Relaxed structures from a DFT study of these cases:
- the reaction C5H4N* + H2 → pyridine + H* at a full inhibitor layer of pyridine (bound by pyridine → C5H4N* + ½ H2; 4.7 per nm²) on bare W(110)
- H2 adsorbed on a full inhibitor layer of pyridine (bound by pyridine → C5H4N* + ½ H2; 4.7 per nm²) on bare W(110)

They can include metastable forms and reference structures, such as a clean host or a free molecule. Learned potentials proposed many of the starting structures, and made any amorphous part.

A slab (C35H30N7W84), relaxed in r2SCAN+rVV10 with the first 42 atoms held:
156
Lattice="12.9382 0 0 -5.9863 11.47 0 0 0 27.5" pbc="T T F"
W 3.862 0.273 6
W 11.586 0.819 6
W 6.373 1.365 6
W 1.159 1.912 6
W 8.883 2.458 6
W 3.669 3.004 6
W -1.545 3.55 6
W 6.179 4.096 6
W 0.965 4.643 6
W 8.69 5.189 6
W 3.476 5.735 6
W -1.738 6.281 6
W 5.986 6.827 6
W 0.772 7.374 6
W 8.497 7.92 6
W 3.283 8.466 6
W -1.931 9.012 6
W 5.793 9.558 6
W 0.579 10.104 6
W -4.635 10.651 6
W 3.09 11.197 6
W 0 0 8.235
W 7.724 0.546 8.235
W 2.51 1.092 8.235
W 10.235 1.639 8.235
W 5.021 2.185 8.235
W -0.193 2.731 8.235
W 7.531 3.277 8.235
W 2.317 3.823 8.235
W 10.042 4.37 8.235
W 4.828 4.916 8.235
W -0.386 5.462 8.235
W 7.338 6.008 8.235
W 2.124 6.554 8.235
W -3.09 7.101 8.235
W 4.635 7.647 8.235
W -0.579 8.193 8.235
W 7.145 8.739 8.235
W 1.931 9.285 8.235
W -3.283 9.832 8.235
W 4.441 10.378 8.235
W -0.772 10.924 8.235
W 3.272 8.477 10.447
W 5.801 9.546 10.439
W -4.63 10.624 10.446
W 3.857 0.273 10.479
W 11.577 0.814 10.484
W 6.367 1.362 10.489
W 1.162 1.898 10.472
W 8.871 2.454 10.474
W 3.687 3.037 10.473
W -1.543 3.542 10.483
W 6.204 4.102 10.483
W 0.975 4.625 10.454
W 8.708 5.188 10.465
W 3.477 5.75 10.495
W -1.739 6.279 10.474
W 5.996 6.825 10.49
W 0.769 7.382 10.47
W 8.5 7.925 10.473
W -1.912 9.006 10.468
W 0.572 10.112 10.477
W 3.098 11.188 10.459
W 2.501 1.092 12.582
W 2.286 3.784 12.639
W -0.371 5.45 12.612
W 4.645 7.703 12.646
W 6.921 11.457 12.636
W 7.818 0.527 12.686
W 10.259 1.671 12.691
W 5.047 2.179 12.66
W -0.192 2.786 12.683
W 7.542 3.268 12.656
W 9.976 4.388 12.667
W 4.844 4.891 12.749
W 7.271 6.007 12.708
W 2.143 6.565 12.672
W -3.125 7.123 12.662
W -0.588 8.214 12.655
W 7.128 8.749 12.697
W 1.883 9.26 12.679
W -3.257 9.862 12.717
W 4.455 10.38 12.667
W -0.829 10.898 12.685
C -1.349 6.569 14.196
N 5.538 0.835 14.341
C 6.79 1.573 14.282
N -2.575 5.8 14.329
C -0.248 1.14 14.427
C 3.499 4.514 14.428
N 11.524 1.93 14.454
N 2.361 5.323 14.456
C 6.031 6.048 14.553
N 4.985 6.975 14.591
C 2.396 10.227 14.559
C -3.927 9.406 14.709
N 3.749 10.524 14.684
N 7.668 9.115 14.758
H -0.014 7.897 15.276
C -0.923 7.304 15.362
H 3.934 0.194 15.495
C 7.279 2.093 15.527
H 8.24 2.597 15.504
H 4.65 3.1 15.533
H 10.341 3.283 15.5
H 0.644 5.88 15.495
H 1.444 0.498 15.593
C 4.888 0.699 15.559
C 0.533 1.088 15.619
C 11.205 2.639 15.59
C 3.755 3.701 15.558
H 8.892 5.083 15.594
C 1.531 5.274 15.553
C 9.769 5.712 15.573
H 3.459 7.903 15.637
H 0.563 10.026 15.646
C 4.307 7.234 15.737
C 1.625 10.221 15.735
H 7.085 4.631 15.764
C 6.362 5.433 15.78
H 5.952 8.835 15.852
C 7.008 9.036 15.917
C -3.254 9.532 15.936
H -2.186 9.695 15.921
C 4.294 10.812 15.878
H 5.346 11.063 15.879
C -1.544 7.171 16.568
C 5.415 1.146 16.727
C 6.645 1.867 16.715
C 2.961 3.716 16.674
C 1.815 4.531 16.662
C -2.684 6.329 16.68
C 0.119 1.691 16.778
C -1.039 2.501 16.754
C 4.691 6.694 16.94
C 5.758 5.786 16.968
C 2.193 10.465 16.974
C 3.553 10.778 17.043
C 7.637 9.205 17.138
C -3.929 9.442 17.142
H -1.163 7.695 17.438
H 3.21 3.108 17.536
H 1.132 4.57 17.501
H 4.873 0.974 17.648
H 7.087 2.209 17.644
H -1.371 3.044 17.631
H -3.2 6.201 17.623
H 0.692 1.581 17.691
H 4.141 6.954 17.836
H 6.059 5.317 17.898
H 1.585 10.445 17.871
H 4.038 11.009 17.984
H 7.06 9.134 18.051
H -3.389 9.546 18.079
H 2.595 0.513 18.915
H 2.74 0.882 19.544

A slab (C30H25N6W84), relaxed in r2SCAN+rVV10 with the first 42 atoms held:
145
Lattice="12.9382 0 0 -5.9863 11.47 0 0 0 27.5" pbc="T T F"
W 3.862 0.273 6
W 11.586 0.819 6
W 6.373 1.365 6
W 1.159 1.912 6
W 8.883 2.458 6
W 3.669 3.004 6
W -1.545 3.55 6
W 6.179 4.096 6
W 0.965 4.643 6
W 8.69 5.189 6
W 3.476 5.735 6
W -1.738 6.281 6
W 5.986 6.827 6
W 0.772 7.374 6
W 8.497 7.92 6
W 3.283 8.466 6
W -1.931 9.012 6
W 5.793 9.558 6
W 0.579 10.104 6
W -4.635 10.651 6
W 3.09 11.197 6
W 0 0 8.235
W 7.724 0.546 8.235
W 2.51 1.092 8.235
W 10.235 1.639 8.235
W 5.021 2.185 8.235
W -0.193 2.731 8.235
W 7.531 3.277 8.235
W 2.317 3.823 8.235
W 10.042 4.37 8.235
W 4.828 4.916 8.235
W -0.386 5.462 8.235
W 7.338 6.008 8.235
W 2.124 6.554 8.235
W -3.09 7.101 8.235
W 4.635 7.647 8.235
W -0.579 8.193 8.235
W 7.145 8.739 8.235
W 1.931 9.285 8.235
W -3.283 9.832 8.235
W 4.441 10.378 8.235
W -0.772 10.924 8.235
W 8.716 5.174 10.446
W -1.725 6.272 10.431
W 5.804 9.553 10.441
W 3.852 0.276 10.485
W 11.587 0.816 10.483
W 6.364 1.362 10.491
W 1.163 1.902 10.478
W 8.863 2.439 10.465
W 3.684 3.044 10.477
W -1.54 3.533 10.475
W 6.199 4.102 10.492
W 0.968 4.649 10.484
W 3.478 5.756 10.497
W 5.994 6.82 10.49
W 0.766 7.394 10.453
W 8.5 7.902 10.49
W 3.277 8.481 10.451
W -1.936 9.003 10.479
W 0.572 10.122 10.472
W -4.633 10.621 10.461
W 3.099 11.186 10.461
W 2.491 1.096 12.589
W 2.362 3.778 12.642
W 9.978 4.392 12.568
W -0.417 5.497 12.615
W 4.668 7.694 12.646
W -0.563 8.215 12.601
W 12.909 0.038 12.672
W 7.811 0.531 12.703
W 10.241 1.651 12.666
W 5.036 2.176 12.671
W -0.194 2.811 12.718
W 7.519 3.245 12.66
W 7.321 5.979 12.717
W 2.138 6.597 12.668
W -3.097 7.091 12.67
W 7.164 8.736 12.671
W 1.886 9.28 12.687
W -3.279 9.87 12.703
W 4.478 10.395 12.68
W -0.831 10.902 12.683
W 4.847 4.912 12.783
H -0.065 4.181 13.969
N 5.526 0.796 14.346
C 6.746 1.584 14.292
C -0.317 1.242 14.45
N 11.401 1.957 14.459
C 3.404 4.672 14.473
N 2.376 5.62 14.524
C -3.405 8.231 14.459
N -4.603 8.96 14.486
C 6.194 6.188 14.572
N 5.14 7.096 14.626
C 2.401 10.249 14.557
N 3.751 10.552 14.693
C 7.163 2.188 15.523
H 8.088 2.754 15.504
H 10.127 3.267 15.454
H -1.986 11.458 15.513
C 4.874 0.631 15.561
H 1.462 0.864 15.601
C 0.488 1.341 15.627
C 11.032 2.68 15.572
H 4.415 3.158 15.593
C 3.625 3.893 15.628
H 0.837 6.509 15.59
H -1.656 7.736 15.605
C -2.612 8.247 15.646
C 7.927 9.578 15.642
H 0.564 9.981 15.624
H 6.989 10.108 15.558
C 1.627 5.77 15.655
H 3.71 8.099 15.73
C 1.616 10.218 15.726
H 7.497 4.981 15.772
C 6.68 5.69 15.803
C 4.571 7.445 15.8
C 4.278 10.836 15.895
H 5.328 11.098 15.911
C 5.328 1.182 16.716
C 6.495 1.998 16.699
C -1.189 2.657 16.728
C 0.045 1.963 16.764
C 2.897 4.078 16.784
C 1.87 5.034 16.786
C -3.059 8.822 16.806
C -4.304 9.492 16.804
C 6.156 6.116 17.007
C 5.065 6.995 17.002
C 2.169 10.473 16.969
C 3.524 10.805 17.051
H 4.79 0.99 17.636
H 6.869 2.435 17.618
H -1.551 3.207 17.587
H 0.654 1.974 17.66
H 3.111 3.488 17.668
H 1.254 5.198 17.662
H -2.465 8.775 17.712
H -4.699 9.958 17.699
H 6.569 5.758 17.943
H 4.594 7.318 17.921
H 1.553 10.441 17.861
H 3.995 11.043 17.996

A slab (C30H25N6W84), relaxed in r2SCAN+rVV10 with the first 42 atoms held:
145
Lattice="12.9382 0 0 -5.9863 11.47 0 0 0 27.5" pbc="T T F"
W 3.862 0.273 6
W 11.586 0.819 6
W 6.373 1.366 6
W 1.159 1.912 6
W 8.883 2.458 6
W 3.669 3.004 6
W -1.545 3.55 6
W 6.18 4.096 6
W 0.966 4.643 6
W 8.69 5.189 6
W 3.476 5.735 6
W -1.738 6.281 6
W 5.986 6.827 6
W 0.772 7.374 6
W 8.497 7.92 6
W 3.283 8.466 6
W -1.931 9.012 6
W 5.793 9.558 6
W 0.579 10.104 6
W -4.635 10.651 6
W 3.09 11.197 6
W 0 0 8.235
W 7.724 0.546 8.235
W 2.51 1.092 8.235
W 10.235 1.639 8.235
W 5.021 2.185 8.235
W -0.193 2.731 8.235
W 7.531 3.277 8.235
W 2.317 3.823 8.235
W 10.042 4.37 8.235
W 4.828 4.916 8.235
W -0.386 5.462 8.235
W 7.338 6.008 8.235
W 2.124 6.554 8.235
W -3.09 7.1 8.235
W 4.635 7.647 8.235
W -0.579 8.193 8.235
W 7.145 8.739 8.235
W 1.931 9.285 8.235
W -3.283 9.832 8.235
W 4.442 10.378 8.235
W -0.772 10.924 8.235
W 8.718 5.17 10.443
W -1.721 6.267 10.443
W 5.805 9.548 10.441
W 3.851 0.28 10.487
W 11.582 0.81 10.479
W 6.363 1.363 10.492
W 1.164 1.91 10.481
W 8.862 2.44 10.465
W 3.679 3.048 10.481
W -1.543 3.532 10.468
W 6.198 4.102 10.486
W 0.97 4.651 10.477
W 3.478 5.754 10.502
W 5.995 6.82 10.488
W 0.772 7.401 10.453
W 8.501 7.903 10.49
W 3.279 8.482 10.452
W -1.935 9.003 10.483
W 0.571 10.123 10.47
W -4.63 10.62 10.462
W 3.097 11.186 10.461
W 2.495 1.107 12.594
W 9.983 4.377 12.588
W -0.426 5.5 12.597
W 4.667 7.694 12.65
W -0.55 8.244 12.603
W 12.904 0.015 12.658
W 7.812 0.533 12.699
W 10.25 1.652 12.664
W 5.026 2.186 12.675
W -0.185 2.79 12.668
W 7.52 3.25 12.655
W 2.3 3.806 12.669
W 7.307 5.977 12.708
W 2.127 6.596 12.666
W -3.103 7.098 12.693
W 7.176 8.733 12.674
W 1.895 9.286 12.69
W -3.271 9.872 12.702
W 4.476 10.388 12.684
W -0.826 10.912 12.682
W 4.837 4.91 12.776
H -2.095 5.665 13.729
N 5.54 0.816 14.343
C 6.761 1.607 14.289
C -0.273 1.253 14.417
N 11.453 1.984 14.43
C 3.447 4.651 14.473
N 2.346 5.514 14.486
C -3.394 8.245 14.469
N -4.586 8.985 14.491
C 6.206 6.2 14.569
N 5.128 7.08 14.626
C 2.414 10.239 14.567
N 3.762 10.551 14.699
H 10.205 3.322 15.427
H 4.017 0.006 15.512
H 1.521 0.878 15.549
C 7.192 2.19 15.527
C 11.112 2.738 15.535
H 8.119 2.753 15.509
H 0.696 6.263 15.501
C 4.895 0.642 15.561
C 0.554 1.37 15.579
H 4.571 3.261 15.648
C 1.548 5.601 15.6
H -1.647 7.747 15.623
C -4.985 9.621 15.639
H 0.58 9.974 15.642
H 7.02 10.159 15.551
C 3.716 3.921 15.654
H 3.677 8.049 15.733
C -2.599 8.266 15.656
C 1.632 10.216 15.738
H 7.549 5.034 15.768
C 6.711 5.719 15.8
C 4.554 7.415 15.802
C 4.292 10.849 15.896
H 5.34 11.12 15.904
C 5.36 1.177 16.719
C 0.13 2.009 16.714
C 6.533 1.984 16.706
C -1.094 2.718 16.684
C 2.96 4.073 16.791
C 1.841 4.926 16.751
C -3.036 8.865 16.808
C -4.274 9.549 16.8
C 6.186 6.14 17.004
C 5.069 6.987 17.003
C 2.187 10.488 16.977
C 3.54 10.826 17.054
H -1.441 3.281 17.541
H 4.825 0.978 17.64
H 0.749 2.021 17.603
H 6.918 2.405 17.627
H 1.197 5.051 17.612
H 3.215 3.533 17.696
H -2.438 8.826 17.711
H -4.66 10.034 17.688
H 6.616 5.801 17.94
H 4.597 7.302 17.924
H 1.572 10.464 17.869
H 4.012 11.075 17.996

A slab (C35H28N7W84), relaxed in r2SCAN+rVV10 with the first 42 atoms held:
154
Lattice="12.9382 0 0 -5.9863 11.47 0 0 0 27.5" pbc="T T F"
W 3.862 0.273 6
W 11.586 0.819 6
W 6.373 1.365 6
W 1.159 1.912 6
W 8.883 2.458 6
W 3.669 3.004 6
W -1.545 3.55 6
W 6.179 4.096 6
W 0.965 4.643 6
W 8.69 5.189 6
W 3.476 5.735 6
W -1.738 6.281 6
W 5.986 6.827 6
W 0.772 7.374 6
W 8.497 7.92 6
W 3.283 8.466 6
W -1.931 9.012 6
W 5.793 9.558 6
W 0.579 10.104 6
W -4.635 10.651 6
W 3.09 11.197 6
W 0 0 8.235
W 7.724 0.546 8.235
W 2.51 1.092 8.235
W 10.235 1.639 8.235
W 5.021 2.185 8.235
W -0.193 2.731 8.235
W 7.531 3.277 8.235
W 2.317 3.823 8.235
W 10.042 4.37 8.235
W 4.828 4.916 8.235
W -0.386 5.462 8.235
W 7.338 6.008 8.235
W 2.124 6.554 8.235
W -3.09 7.101 8.235
W 4.635 7.647 8.235
W -0.579 8.193 8.235
W 7.145 8.739 8.235
W 1.931 9.285 8.235
W -3.283 9.832 8.235
W 4.441 10.378 8.235
W -0.772 10.924 8.235
W 3.272 8.477 10.447
W 5.801 9.546 10.438
W -4.63 10.624 10.445
W 3.857 0.273 10.479
W 11.577 0.814 10.484
W 6.367 1.362 10.488
W 1.163 1.898 10.471
W 8.871 2.454 10.475
W 3.687 3.037 10.473
W -1.543 3.542 10.483
W 6.204 4.102 10.482
W 0.975 4.625 10.454
W 8.709 5.188 10.465
W 3.477 5.75 10.495
W -1.739 6.278 10.474
W 5.996 6.825 10.489
W 0.769 7.381 10.469
W 8.5 7.924 10.472
W -1.912 9.006 10.468
W 0.572 10.112 10.476
W 3.098 11.189 10.459
W 2.5 1.091 12.581
W 2.286 3.784 12.639
W -0.371 5.45 12.611
W 4.646 7.703 12.645
W 6.921 11.456 12.634
W 7.818 0.527 12.688
W 10.259 1.672 12.693
W 5.047 2.179 12.659
W -0.192 2.785 12.683
W 7.542 3.268 12.657
W 9.976 4.387 12.667
W 4.843 4.892 12.75
W 7.271 6.006 12.707
W 2.143 6.566 12.671
W -3.124 7.122 12.661
W -0.588 8.213 12.655
W 7.129 8.749 12.695
W 1.882 9.26 12.678
W -3.258 9.861 12.716
W 4.456 10.38 12.666
W -0.829 10.898 12.684
C -1.35 6.571 14.194
N 5.536 0.837 14.34
C 6.788 1.575 14.283
N -2.572 5.797 14.329
C -0.245 1.136 14.425
C 3.495 4.516 14.427
N 11.529 1.928 14.456
N 2.358 5.327 14.456
C 6.032 6.048 14.552
N 4.984 6.973 14.589
C 2.399 10.231 14.555
C -3.928 9.403 14.709
N 3.753 10.522 14.683
N 7.669 9.107 14.758
H -0.019 7.905 15.271
C -0.927 7.311 15.357
H 3.927 0.2 15.489
C 7.275 2.093 15.53
H 8.235 2.598 15.509
H 4.644 3.102 15.535
H 10.354 3.282 15.51
H 0.641 5.887 15.493
H 1.445 0.48 15.585
C 4.883 0.702 15.555
C 0.538 1.074 15.615
C 11.216 2.635 15.595
C 3.75 3.704 15.558
H 8.898 5.078 15.595
C 1.527 5.279 15.552
C 9.771 5.712 15.572
H 3.454 7.896 15.635
H 0.562 10.036 15.638
C 4.304 7.23 15.735
C 1.625 10.226 15.731
H 7.09 4.636 15.764
C 6.365 5.435 15.78
H 5.954 8.82 15.853
C 7.009 9.03 15.918
C -3.257 9.543 15.936
H -2.19 9.712 15.921
C 4.297 10.804 15.879
H 5.35 11.051 15.883
C -1.55 7.185 16.563
C 5.408 1.146 16.725
C 6.639 1.865 16.717
C 2.955 3.721 16.674
C 1.809 4.536 16.661
C -2.687 6.338 16.677
C 0.127 1.671 16.778
C -1.027 2.488 16.759
C 4.689 6.691 16.939
C 5.759 5.786 16.968
C 2.193 10.464 16.97
C 3.554 10.77 17.043
C 7.635 9.215 17.138
C -3.934 9.465 17.142
H -1.174 7.715 17.431
H 3.204 3.115 17.538
H 1.126 4.575 17.499
H 4.863 0.973 17.645
H 7.079 2.207 17.647
H -1.356 3.027 17.638
H -3.204 6.212 17.62
H 0.7 1.55 17.69
H 4.138 6.949 17.834
H 6.062 5.319 17.898
H 1.583 10.443 17.866
H 4.038 10.996 17.985
H 7.056 9.149 18.05
H -3.399 9.593 18.078

A slab (C30H25N6W84), relaxed in r2SCAN+rVV10 with the first 42 atoms held:
145
Lattice="12.9382 0 0 -5.9863 11.47 0 0 0 27.5" pbc="T T F"
W 3.862 0.273 6
W 11.586 0.819 6
W 6.373 1.365 6
W 1.159 1.912 6
W 8.883 2.458 6
W 3.669 3.004 6
W -1.545 3.55 6
W 6.179 4.096 6
W 0.965 4.643 6
W 8.69 5.189 6
W 3.476 5.735 6
W -1.738 6.281 6
W 5.986 6.827 6
W 0.772 7.374 6
W 8.497 7.92 6
W 3.283 8.466 6
W -1.931 9.012 6
W 5.793 9.558 6
W 0.579 10.104 6
W -4.635 10.651 6
W 3.09 11.197 6
W 0 0 8.235
W 7.724 0.546 8.235
W 2.51 1.092 8.235
W 10.235 1.639 8.235
W 5.021 2.185 8.235
W -0.193 2.731 8.235
W 7.531 3.277 8.235
W 2.317 3.823 8.235
W 10.042 4.37 8.235
W 4.828 4.916 8.235
W -0.386 5.462 8.235
W 7.338 6.008 8.235
W 2.124 6.554 8.235
W -3.09 7.101 8.235
W 4.635 7.647 8.235
W -0.579 8.193 8.235
W 7.145 8.739 8.235
W 1.931 9.285 8.235
W -3.283 9.832 8.235
W 4.441 10.378 8.235
W -0.772 10.924 8.235
W 0.771 7.39 10.447
W 3.28 8.476 10.447
W 5.803 9.548 10.433
W -4.632 10.62 10.442
W 3.858 0.287 10.47
W 11.583 0.811 10.482
W 6.366 1.366 10.486
W 1.159 1.899 10.478
W 8.864 2.445 10.471
W 3.679 3.045 10.482
W -1.546 3.534 10.473
W 6.195 4.104 10.496
W 0.954 4.645 10.479
W 8.709 5.178 10.456
W 3.474 5.746 10.5
W -1.738 6.277 10.474
W 5.993 6.818 10.497
W 8.507 7.9 10.493
W -1.922 9.014 10.47
W 0.579 10.121 10.463
W 3.102 11.185 10.457
W 2.5 1.075 12.582
W 9.987 4.389 12.592
W -0.452 5.471 12.601
W 2.116 6.587 12.647
W 4.66 7.676 12.65
W -0.556 8.2 12.61
W 7.81 0.526 12.685
W 10.251 1.642 12.672
W 5.025 2.173 12.67
W -0.205 2.781 12.688
W 7.52 3.236 12.662
W 2.275 3.785 12.651
W 7.307 5.966 12.723
W -3.113 7.097 12.696
W 7.14 8.753 12.678
W 1.908 9.278 12.681
W -3.232 9.821 12.687
W 4.474 10.378 12.668
W -0.792 10.918 12.676
W 6.941 11.458 12.656
W 4.819 4.902 12.801
H -1.49 9.596 13.776
C 6.777 1.596 14.292
N 5.557 0.809 14.352
C -0.289 1.145 14.437
N 11.486 1.945 14.439
N 2.276 5.457 14.45
C 3.365 4.571 14.457
C -3.712 8.722 14.507
C 6.122 6.022 14.554
N 5.031 6.895 14.58
C 2.438 10.195 14.572
N 7.847 8.77 14.686
N 3.794 10.461 14.696
H 10.323 3.363 15.429
H 0.6 6.213 15.426
C 7.24 2.147 15.531
H 8.178 2.69 15.506
C 1.424 5.515 15.531
H -1.853 8.284 15.493
H -1.941 11.464 15.528
H 1.382 0.508 15.633
C 4.931 0.618 15.576
C 0.474 1.104 15.643
C 11.168 2.693 15.553
H 4.367 3.076 15.613
C 3.535 3.764 15.606
H 3.493 7.793 15.642
C -2.926 8.369 15.621
C 4.358 7.145 15.736
H 0.606 9.981 15.66
C 1.667 10.182 15.748
H 7.371 4.79 15.78
C 6.523 5.461 15.789
C 7.305 8.703 15.905
C 4.354 10.705 15.89
H 5.415 10.921 15.887
H 6.232 8.823 15.962
C 5.414 1.135 16.734
C 6.596 1.929 16.716
C -1.095 2.563 16.73
C 2.714 3.871 16.704
C 1.632 4.768 16.655
C 0.049 1.73 16.785
C 4.763 6.616 16.934
C -3.501 8.203 16.878
C 5.883 5.77 16.969
C 8.073 8.428 17.027
C 2.245 10.411 16.986
C 3.612 10.688 17.057
H 0.945 4.869 17.486
H 7.005 2.32 17.641
H -1.425 3.124 17.594
H 2.895 3.266 17.585
H 4.894 0.926 17.66
H 0.603 1.625 17.711
H -2.886 7.941 17.731
H 4.207 6.856 17.832
H 6.226 5.351 17.908
H 1.639 10.395 17.885
H 7.589 8.359 17.993
H 4.103 10.895 17.999

A slab (C30H25N6W84), relaxed in r2SCAN+rVV10 with the first 42 atoms held:
145
Lattice="12.9382 0 0 -5.9863 11.47 0 0 0 27.5" pbc="T T F"
W 3.862 0.273 6
W 11.586 0.819 6
W 6.373 1.366 6
W 1.159 1.912 6
W 8.883 2.458 6
W 3.669 3.004 6
W -1.545 3.55 6
W 6.18 4.096 6
W 0.966 4.643 6
W 8.69 5.189 6
W 3.476 5.735 6
W -1.738 6.281 6
W 5.986 6.827 6
W 0.772 7.374 6
W 8.497 7.92 6
W 3.283 8.466 6
W -1.931 9.012 6
W 5.793 9.558 6
W 0.579 10.104 6
W -4.635 10.651 6
W 3.09 11.197 6
W 0 0 8.235
W 7.724 0.546 8.235
W 2.51 1.092 8.235
W 10.235 1.639 8.235
W 5.021 2.185 8.235
W -0.193 2.731 8.235
W 7.531 3.277 8.235
W 2.317 3.823 8.235
W 10.042 4.37 8.235
W 4.828 4.916 8.235
W -0.386 5.462 8.235
W 7.338 6.008 8.235
W 2.124 6.554 8.235
W -3.09 7.1 8.235
W 4.635 7.647 8.235
W -0.579 8.193 8.235
W 7.145 8.739 8.235
W 1.931 9.285 8.235
W -3.283 9.832 8.235
W 4.442 10.378 8.235
W -0.772 10.924 8.235
W 0.772 7.391 10.447
W 3.28 8.474 10.45
W 5.802 9.55 10.437
W 3.859 0.285 10.473
W 11.582 0.81 10.482
W 6.368 1.365 10.485
W 1.159 1.901 10.482
W 8.864 2.443 10.468
W 3.677 3.042 10.481
W -1.546 3.534 10.471
W 6.197 4.103 10.495
W 0.954 4.645 10.48
W 8.709 5.179 10.457
W 3.474 5.745 10.501
W -1.738 6.273 10.469
W 5.994 6.818 10.497
W 8.506 7.903 10.498
W -1.922 9.011 10.454
W 0.579 10.12 10.464
W -4.634 10.623 10.45
W 3.101 11.182 10.456
W 2.516 1.09 12.591
W 9.987 4.399 12.588
W -0.45 5.475 12.601
W -0.562 8.219 12.584
W 12.896 0.001 12.684
W 7.816 0.527 12.693
W 10.24 1.639 12.656
W 5.033 2.168 12.672
W -0.205 2.789 12.69
W 7.525 3.242 12.656
W 2.28 3.777 12.654
W 7.31 5.964 12.724
W 2.118 6.586 12.654
W -3.105 7.117 12.697
W 4.659 7.673 12.654
W 7.126 8.735 12.681
W 1.897 9.269 12.689
W -3.196 9.82 12.681
W 4.471 10.373 12.676
W -0.794 10.897 12.668
W 4.825 4.893 12.797
H -4.227 11.202 13.68
N 5.55 0.788 14.338
C 6.77 1.577 14.29
N 11.422 1.969 14.435
N 2.286 5.457 14.45
C -0.342 1.192 14.455
C 3.376 4.574 14.456
C -3.642 8.709 14.492
C 6.119 6.034 14.556
N 5.034 6.912 14.591
C 2.435 10.186 14.581
N 7.912 8.757 14.665
N 3.791 10.444 14.702
H 10.211 3.369 15.39
H 0.607 6.206 15.429
C 7.208 2.139 15.534
H 8.141 2.69 15.521
C 11.073 2.726 15.534
C 1.437 5.514 15.534
H -1.774 8.345 15.473
H -1.961 11.436 15.496
C 4.907 0.594 15.554
H 4.392 3.09 15.615
C 3.556 3.774 15.609
C -2.847 8.412 15.613
H 1.351 0.651 15.677
C 0.421 1.209 15.663
C 4.371 7.167 15.75
H 3.504 7.812 15.66
H 0.605 9.984 15.675
H 7.381 4.807 15.775
C 6.535 5.481 15.789
C 1.667 10.182 15.76
C 7.377 8.714 15.892
C 4.357 10.687 15.894
H 5.42 10.895 15.886
H 6.303 8.827 15.953
C 5.378 1.112 16.718
C 6.554 1.916 16.711
C -1.195 2.639 16.716
C 2.741 3.884 16.71
C 1.653 4.774 16.661
C -0.026 1.845 16.791
C 4.79 6.645 16.948
C -3.416 8.273 16.876
C 5.911 5.802 16.975
C 8.151 8.472 17.015
C 2.249 10.412 16.996
C 3.618 10.679 17.063
H 0.968 4.875 17.493
H 4.847 0.902 17.638
H 6.947 2.314 17.639
H -1.548 3.207 17.568
H 2.928 3.283 17.593
H 0.533 1.781 17.717
H -2.798 8.048 17.737
H 4.242 6.89 17.849
H 6.267 5.391 17.913
H 1.645 10.401 17.896
H 7.668 8.416 17.983
H 4.113 10.884 18.004
